Relaxed structures: amorphous Zn64In17W14Sn5 oxide

A learned potential made each cell by melting and quenching, and DFT then relaxed it at 0 K.

A cell of the glass, with its volume free (In6O57Sn2W6Zn26), relaxed in r2SCAN+rVV10:
97
Lattice="10.5031 0 0 0 10.5031 0 0 0 10.5031" pbc="T T T"
In 6.898 7.661 0.013
O 2.038 3.093 0.057
W 3.541 9.392 0.103
O 4.8 7.865 0.236
O 4.925 0.076 0.423
O 0.868 5.661 0.458
O 3.939 5.376 0.815
Zn 9.674 4.488 1.274
O 10.415 8.199 1.305
O 8.019 0.931 1.405
Zn 2.258 4.565 1.354
Zn 1.478 1.798 1.458
O 10.232 2.57 1.578
O 7.284 8.874 1.659
Zn 9.088 9.704 1.652
Zn 6.338 0.175 1.843
O 7.785 4.058 1.783
O 3.159 8.97 1.871
In 4.139 6.998 2.131
O 6.217 6.199 2.267
O 2.708 0.946 2.682
O 5.012 3.718 2.722
O 10.328 5.421 2.808
W 6.582 4.499 3.016
O 10.039 0.097 3.121
In 8.94 1.913 3.092
O 2.194 3.743 3.06
Zn 6.999 7.783 3.283
O 5.361 0.719 3.42
In 0.359 7.36 3.377
Zn 3.667 2.47 3.473
Zn 3.933 9.923 3.502
O 2.54 6.835 3.585
Zn 1.356 0.119 3.747
O 5.107 8.137 3.71
O 7.108 2.722 3.856
O 8.743 7.816 4.041
Sn 0.78 4.422 4.256
O 7.73 0.403 4.393
O 7.318 5.168 4.592
O 9.915 3.029 4.741
O 0.735 8.983 4.703
W 6.252 1.37 5.04
O 1.762 1.645 5.04
In 9.246 9.677 5.019
O 4.556 5.464 5.122
Sn 3.865 7.357 5.172
O 4.642 2.372 5.282
O 0.086 6.071 5.312
O 3.424 9.438 5.374
Zn 8.773 6.759 5.769
Zn 8.503 3.88 5.906
O 1.772 4.041 6.038
Zn 3.755 3.992 6.116
O 5.907 10.5 6.222
O 9.897 0.789 6.361
O 7.224 2.379 6.389
Zn 6.094 5.6 6.428
Zn 1.631 9.018 6.382
W 0.854 1.962 6.537
O 2.448 7.289 6.679
O 8.484 8.599 6.684
O 5.256 7.432 6.804
Zn 1.179 5.862 6.899
Zn 3.856 0.028 6.969
O 7.976 5.471 7.043
Zn 6.559 8.801 7.025
O 1.704 0.232 7.258
O 9.995 3.165 7.346
O 5.078 4.332 7.67
Zn 8.678 1.649 7.785
O 1.857 2.515 8.031
Zn 5.934 2.662 7.956
O 4.565 1.245 8.245
Zn 3.744 7.381 8.18
Zn 8.893 9.338 8.512
O 0.284 5.92 8.57
O 3.773 9.204 8.731
O 3.244 5.626 8.802
O 0.176 8.573 8.793
Zn 8.538 5.405 8.865
O 6.981 9.141 8.977
Zn 0.897 10.456 9.036
O 7.248 1.826 9.083
In 0.669 3.92 9.176
Zn 6.049 0.327 9.282
O 9.612 0.57 9.263
Zn 3.235 1.98 9.44
W 4.695 4.92 9.66
O 6.324 5.739 9.673
O 9.218 3.918 9.929
O 4.801 3.2 10.048
O 8.877 6.971 10.076
W 0.366 7.286 10.194
O 2.096 7.917 10.281
O 2.25 0.273 10.378
Zn 8.7 2.038 10.478

A cell of the glass, with its volume free (In8O57Sn2W5Zn26), relaxed in r2SCAN+rVV10:
98
Lattice="10.7176 0 0 0 10.7176 0 0 0 10.7176" pbc="T T T"
O 8.562 0.099 0.047
Zn 4.296 10.384 0.017
Zn 9.882 3.428 0.148
O 3.181 1.394 0.386
O 8.033 3.148 0.609
O 0.551 2.29 0.845
O 1.491 6.414 0.758
O 6.212 8.906 0.827
O 2.969 9.148 0.856
Zn 10.22 0.609 1.032
Zn 6.441 2.095 1.158
O 9.834 5.31 1.389
O 4.05 6.755 1.384
In 4.792 4.798 1.521
O 6.612 6.118 1.512
Zn 9.8 7.319 1.64
W 2.447 7.661 1.683
In 7.744 10.023 1.775
Zn 2.342 2.215 1.89
Zn 0.955 4.825 1.939
O 2.868 4.084 2.111
In 7.972 4.629 2.198
Zn 5.631 7.726 2.302
O 0.633 8.133 2.482
O 6.629 0.835 2.645
O 6.106 3.547 2.609
O 8.54 8.353 2.749
O 9.526 0.354 2.807
O 3.585 1.059 3.285
O 2.821 7.553 3.474
Zn 10.376 9.505 3.557
O 1.137 2.084 3.723
O 8.855 3.427 3.727
O 0.951 4.982 3.911
O 5.267 8.7 3.863
Zn 9.907 1.817 4.045
Zn 7.179 2.357 4.004
In 5.382 0.01 4.088
Zn 2.797 4.392 4.071
O 7.323 5.878 4.17
Zn 1.05 6.902 4.201
O 4.412 5.531 4.408
O 1.358 10.238 4.377
W 2.313 0.992 4.627
Zn 8.242 7.761 4.556
Zn 9.916 4.762 4.918
O 9.931 6.785 5.008
Zn 3.607 8.476 5.029
W 5.995 5.199 5.184
O 3.16 2.909 5.268
O 6.826 0.906 5.374
O 9.576 9.389 5.375
O 6.16 3.45 5.455
O 3.778 10.505 5.458
O 1.759 7.677 5.922
O 9.595 1.558 6.026
O 7.069 8.431 5.982
Zn 8.317 10.645 6.237
O 1.931 1.22 6.53
O 8.797 4.43 6.48
Sn 10.579 8.064 6.545
O 0.807 3.656 6.685
O 6.152 5.95 6.779
Zn 6.191 2.012 6.896
O 4.376 8.12 6.894
Zn 0.177 0.47 7.019
W 2.545 3.345 7.023
O 3.207 4.996 7.116
Zn 3.628 0.234 7.362
Zn 2.803 6.885 7.433
W 6.037 8.806 7.404
O 4.347 2.259 7.531
Zn 8.014 5.851 7.546
Sn 9.577 3.017 7.618
O 5.551 10.522 7.644
O 9.45 7.099 7.808
O 0.26 9.507 7.872
O 7.952 9.923 8.057
O 7.571 2.472 8.297
O 10.401 1.514 8.65
O 2.309 2.903 8.826
O 1.513 7.177 8.819
O 6.161 7.91 8.914
O 2.987 10.428 9.063
O 10.232 4.244 9.17
Zn 7.391 0.667 9.282
Zn 1.654 9.012 9.341
O 7.806 5.623 9.44
Zn 9.524 9.578 9.414
In 10.418 6.277 9.495
In 4.295 2.397 9.633
Zn 7.132 3.886 9.698
In 1.431 1.196 9.832
O 5.756 1.004 10.356
O 5.286 3.981 10.401
O 9.321 7.819 10.523
O 0.5 10.141 10.522
In 7.239 7.268 10.56

A cell of the glass, with its volume free (In6O57Sn2W6Zn26), relaxed in r2SCAN+rVV10:
97
Lattice="13.478 0 0 0 13.478 0 0 0 13.478" pbc="T T T"
Zn 0.76 7.2 0.041
Sn 9.185 9.23 0.208
O 4.107 0.377 0.442
O 2.931 11.384 0.627
O 12.929 6.234 0.671
Zn 0.985 10.138 0.723
O 10.174 1.964 0.764
O 9.994 7.513 0.814
Zn 10.373 13.465 0.785
O 8.07 3.904 0.863
O 5.531 6.212 1.101
O 12.449 9.689 1.154
Zn 11.922 7.853 1.29
O 6.036 11.503 1.322
Zn 4.356 10.267 1.402
Zn 0.051 12.782 1.506
Zn 8.016 11.628 1.603
O 0.386 1.204 1.723
Zn 6.945 5.195 1.663
Zn 5.351 13.266 1.743
W 9.447 3.21 1.78
O 9.347 10.198 1.977
O 11.662 12.552 2.045
O 10.573 4.568 2.143
O 8.964 13.2 2.241
Zn 12.505 5.423 2.376
Zn 11.285 10.589 2.38
Zn 5.027 7.333 2.476
O 1.703 9.767 2.545
In 9.702 6.673 2.7
O 0.007 3.897 2.838
O 4.478 9.067 2.78
W 13.252 2.151 3.102
O 11.669 6.986 3.095
O 5.758 0.805 3.198
O 11.53 1.741 3.316
O 8.732 2.546 3.271
O 7.963 5.538 3.295
O 0.922 12.225 3.429
In 7.666 0.76 3.586
O 8.562 8.098 3.766
In 10.612 13.127 3.845
W 1.415 10.578 4.09
O 10.772 10.86 4.22
O 5.463 7.156 4.35
Zn 9.275 9.701 4.388
O 0.68 1.664 4.567
Zn 4.87 9.182 4.572
Sn 7.342 6.836 4.737
O 0.004 9.671 4.704
O 2.967 10.349 5.007
O 8.853 13.452 5.031
Zn 0.321 13.395 5.183
O 11.919 13.067 5.415
In 12.174 11.01 5.799
O 8.652 10.26 6.143
O 0.752 11.79 6.128
O 5.544 9.834 6.169
Zn 8.285 12.102 6.154
O 7.797 7.195 6.55
Zn 3.942 10.433 6.871
Zn 7.003 8.865 7.027
O 11.587 10.316 7.596
O 7.42 12.531 7.82
Zn 9.689 10.283 7.873
Zn 1.026 11.576 7.993
O 2.678 10.741 8.124
O 5.828 7.886 8.551
O 7.832 9.898 8.587
O 5.189 11.326 8.986
W 6.967 11.41 9.134
Zn 11.894 11.383 9.242
O 10.066 11.405 9.522
O 0.137 11.877 9.654
Zn 3.449 10.871 9.816
W 5.45 8.255 10.213
O 3.715 8.743 10.308
O 7.552 12.158 10.645
O 6.407 9.71 10.733
O 5.746 6.899 11.328
Zn 0.861 12.065 11.427
O 2.588 11.045 11.47
In 9.512 11.636 11.476
O 2.207 0.052 11.918
O 4.959 12.082 11.974
Zn 3.089 9.296 12.163
O 10.499 9.84 12.309
O 10.866 12.648 12.639
In 6.319 10.595 12.741
W 3.442 12.606 12.812
O 1.605 8.67 13.097
Zn 11.869 11.004 13.149
O 8.268 11.201 13.129
Zn 5.852 7.515 13.212
O 4.726 9.197 13.182
O 0.213 11.745 13.307
O 7.341 8.703 13.35

A cell of the glass, with its volume free (In8O61Sn2W6Zn27), relaxed in r2SCAN+rVV10:
104
Lattice="10.9241 0 0 0 10.9241 0 0 0 10.9241" pbc="T T T"
O 8.109 0.672 0.02
O 6.856 8.369 0.1
O 6.309 5.233 0.162
Zn 10.51 7.053 0.299
Zn 7.298 3.525 0.387
In 4.304 1.564 0.641
O 1.49 7.499 0.627
O 0.723 4.656 0.886
O 4.031 8.399 0.997
W 2.339 8.985 1.049
O 10.468 2.195 1.097
O 0.463 10.192 1.063
O 9.112 5.714 1.219
In 5.632 9.679 1.336
W 10.064 4.018 1.395
In 7.308 6.723 1.373
In 1.403 1.389 1.728
O 3.742 5.644 1.728
O 3.131 0.058 1.846
Zn 7.943 1.147 1.937
O 6.049 0.633 2.117
O 8.113 3.118 2.096
O 10.077 7.998 2.134
O 4.755 2.996 2.238
O 8.981 10.56 2.624
W 10.555 9.688 2.745
W 4.683 4.702 2.809
O 6.902 8.177 2.85
O 1.692 9.032 2.834
O 6.415 5.359 2.905
O 2.106 2.91 3.043
O 10.328 4.055 3.16
O 4.726 9.375 3.357
O 0.455 0.446 3.464
Zn 1.407 4.609 3.541
Zn 5.169 1.273 3.693
Zn 2.978 10.207 3.828
O 1.358 6.433 3.914
Zn 10.432 6.922 3.933
In 7.779 3.964 4.05
W 5.99 8.578 4.426
O 3.963 4.868 4.452
O 10.53 8.959 4.48
O 6.194 2.551 4.727
O 9.122 5.7 4.726
O 3.695 0.827 4.877
Zn 10.192 1.097 4.87
In 2.175 2.265 5.019
O 4.85 7.389 5.136
O 8.951 2.578 5.174
O 6.28 10.204 5.249
In 2.725 7.077 5.307
O 1.052 3.95 5.502
O 7.501 7.975 5.515
O 2.583 9.17 5.524
Zn 7.352 1.28 5.749
Zn 10.141 4.091 5.699
Zn 9.165 9.082 5.838
O 6.893 4.775 5.913
O 8.926 0.039 5.991
Zn 5.129 3.945 5.969
O 0.832 1.006 6.13
Sn 8.16 6.283 6.49
O 3.5 3.109 6.578
Zn 4.246 1.302 6.823
Sn 1.673 10.293 6.828
O 9.771 7.53 6.917
O 2.143 6.275 7.096
Zn 2.02 4.349 7.189
Zn 6.413 9.951 7.222
O 6.045 1.037 7.327
O 9.2 4.686 7.336
Zn 7.611 3.534 7.499
Zn 9.374 0.448 7.824
Zn 0.628 7.158 7.888
O 2.884 0.473 8.014
O 0.69 9.125 8.014
O 5.017 9.047 8.104
O 5.781 4.084 8.154
O 7.5 6.856 8.324
O 8.33 2.044 8.435
O 7.959 9.999 8.512
Zn 8.938 8.147 8.599
O 1.002 3.587 8.685
Zn 10.143 4.509 8.98
O 10.818 0.722 9.118
Zn 1.622 1.781 9.115
Zn 6.049 7.853 9.15
Zn 3.868 10.055 9.192
O 4.72 6.429 9.28
In 6.675 1.072 9.357
O 0.201 6.13 9.52
W 5.116 4.771 9.687
Zn 0.348 9.888 9.86
O 3.466 4.226 10.03
Zn 1.663 4.88 10.101
Zn 9.607 1.783 10.198
O 9.796 8.618 10.239
O 2.308 9.799 10.292
O 5.767 2.729 10.436
O 5.184 10.88 10.438
O 9.123 3.716 10.505
Zn 8.286 9.728 10.608
O 2.384 1.919 10.879

A cell of the glass, with its volume free (In6O57Sn2W6Zn26), relaxed in r2SCAN+rVV10:
97
Lattice="10.5538 0 0 0 10.5538 0 0 0 10.5538" pbc="T T T"
Zn 2.205 9.636 0.02
Zn 8.492 3.786 0.116
O 5.958 9.418 0.322
W 0.985 2.357 0.361
O 5.312 4.245 0.543
O 7.78 1.98 0.604
O 1.113 5.69 0.713
Zn 3.05 4.844 0.776
Zn 7.646 6.583 1.034
In 4.568 7.864 0.986
Zn 7.79 9.498 1.007
O 2.556 2.994 1.052
Zn 5.078 0.227 1.457
O 8.947 7.971 1.544
O 8.053 4.816 1.736
O 1.569 8.968 1.949
O 0.092 2.334 1.951
O 3.441 6.283 1.976
In 6.514 3.351 2.1
O 9.776 10.267 2.061
O 6.134 7.106 2.171
Zn 8.818 1.332 2.256
O 5.187 1.742 2.592
W 10.428 8.663 2.603
O 4.349 9.255 2.6
O 7.202 10.136 2.811
O 0.004 6.78 2.914
Zn 1.759 5.982 3.016
Zn 4.93 5.925 3.156
Zn 8.953 5.718 3.321
Zn 2.77 9.925 3.349
O 7.814 2.447 3.486
In 3.705 2.928 3.541
O 2.02 4.133 3.588
O 5.35 4.197 3.674
In 6.163 8.549 3.739
Zn 0.738 2.675 3.834
Zn 6.447 0.967 4.004
O 2.483 1.255 3.992
O 9.827 4.381 4.419
O 10.53 9.007 4.395
O 7.785 6.989 4.454
O 2.196 7.318 4.498
O 10.036 1.614 4.91
O 4.976 6.917 4.915
O 5.532 10.055 5.14
Sn 8.635 2.994 5.296
O 2.52 9.743 5.348
O 4.291 2.177 5.644
Zn 3.435 6.061 5.616
O 7.247 1.493 5.903
Zn 0.548 4.87 5.87
Zn 8.946 7.729 5.852
W 2.97 0.902 6.027
In 6.542 6.099 5.983
W 1.418 8.161 5.973
O 0.115 6.859 6.112
Zn 9.845 0.231 6.198
O 7.154 4.129 6.167
O 2.402 4.703 6.33
O 8.393 9.475 6.361
O 1.56 1.748 6.594
Sn 6.632 10.196 6.775
In 5.9 2.675 7.039
O 9.762 3.789 7.011
O 0.531 9.43 7.038
O 2.649 7.569 7.119
O 8.002 6.759 7.392
O 3.688 0.379 7.593
O 5.216 5.816 7.666
Zn 8.612 5.017 7.931
O 5.775 8.718 7.891
Zn 0.208 2.468 8.033
O 9.538 0.987 8.162
Zn 2.604 4.469 8.189
O 6.295 0.902 8.336
Zn 4.2 7.472 8.27
O 4.643 3.329 8.511
O 0.929 5.732 8.498
Zn 7.397 7.973 8.84
Zn 10.157 9.789 8.865
O 7.168 4.114 9.042
O 1.891 2.83 9.088
Zn 3.6 1.883 9.29
Zn 4.957 10.001 9.279
Zn 7.976 0.968 9.447
W 5.522 4.971 9.416
O 3.638 5.462 9.574
O 8.369 9.484 9.609
O 0.578 8.301 9.84
O 3.515 8.371 9.84
O 9.082 6.04 9.893
W 0.284 6.5 9.927
O 10.227 3.31 10.049
O 6.308 6.577 9.995
O 0.911 0.618 10.44
O 3.733 0.473 10.51

A cell of the glass, with its volume free (In8O61Sn2W6Zn27), relaxed in r2SCAN+rVV10:
104
Lattice="10.831 0 0 0 10.831 0 0 0 10.831" pbc="T T T"
O 2.319 3.369 0.234
O 5.661 10.175 0.24
W 4.068 2.884 0.429
Zn 8.486 7.251 0.408
Zn 1.442 8.289 0.351
O 8.164 0.61 0.534
O 1.045 0.683 0.581
O 9.449 3.36 0.677
In 0.508 2.539 1.147
O 6.146 2.689 1.099
Zn 1.899 5.361 1.207
O 10.051 6.748 1.327
Zn 8.106 2.238 1.489
Zn 5.272 7.376 1.491
In 3.958 10.415 1.619
In 7.311 10.001 1.684
Zn 9.582 4.97 1.815
O 3.843 1.682 1.915
O 4.129 4.089 2.003
O 7.247 7.935 1.975
O 0.987 8.659 2.24
O 0.627 4.373 2.253
Zn 0.846 10.609 2.27
O 4.146 8.528 2.526
O 2.835 5.955 2.943
Zn 5.835 1.872 3.01
O 8.035 5.235 2.952
O 5.507 6.077 3.016
Zn 10.38 7.499 3.036
O 5.794 10.772 2.97
O 0.536 1.634 3.11
O 9.131 10.296 3.174
O 2.585 10.723 3.334
O 7.97 2.229 3.428
Zn 2.553 1.806 3.608
W 4.252 4.849 3.64
In 2.432 7.88 3.615
Sn 7.238 6.96 3.814
O 5.629 3.521 4.128
Zn 9.826 1.962 4.152
O 2.835 3.57 4.273
In 0.959 4.561 4.346
Zn 4.978 9.497 4.327
O 0.73 6.632 4.422
Sn 7.66 3.928 4.507
O 8.989 7.895 4.462
O 9.797 3.868 4.743
O 5.97 7.993 4.949
W 9.295 9.871 4.907
O 0.256 9.278 5.144
Zn 1.849 10.354 5.132
O 3.152 8.849 5.29
O 4.15 5.581 5.402
O 7.331 5.709 5.469
O 7.661 9.953 5.599
O 9.762 0.708 5.665
O 5.024 0.11 5.756
O 2.584 1.117 5.955
Zn 0.188 7.29 6.174
O 7.796 3.067 6.404
O 1.064 3.8 6.426
Zn 5.386 6.929 6.503
Zn 9.528 4.23 6.673
Zn 8.322 6.949 6.741
Zn 3.974 4.326 6.826
W 4.024 0.801 7.024
Zn 2.72 8.514 7.142
Zn 8.928 1.496 7.308
O 4.653 2.514 7.264
O 9.849 5.996 7.261
O 9.559 8.783 7.267
Zn 6.871 9.724 7.322
O 1.489 7.194 7.527
Zn 6.459 3.6 7.725
O 6.913 7.812 7.653
O 5.515 5.302 7.892
O 3.001 10.374 8.039
O 10.036 2.908 8.109
O 4.219 7.719 8.057
W 1.148 3.547 8.207
O 2.714 4.575 8.302
O 5.508 10.737 8.285
O 8.204 0.039 8.395
O 1.815 1.976 8.633
W 9.608 9.459 8.948
Zn 0.547 6.516 9.016
O 10.755 10.809 8.963
Zn 6.684 6.622 9.125
O 7.3 2.881 9.316
In 3.828 6.054 9.357
O 0.313 4.631 9.497
In 4.584 9.194 9.527
Zn 9.121 3.895 9.629
Zn 1.784 0.201 9.677
O 0.001 8.283 9.752
In 6.684 0.904 9.861
O 4.387 1.62 10.043
O 7.914 5.574 10.217
O 8.307 8.869 10.167
O 4.766 4.395 10.396
O 5.29 7.257 10.436
O 2.173 6.539 10.597
O 2.873 9.612 10.723
Zn 6.688 4.197 10.794
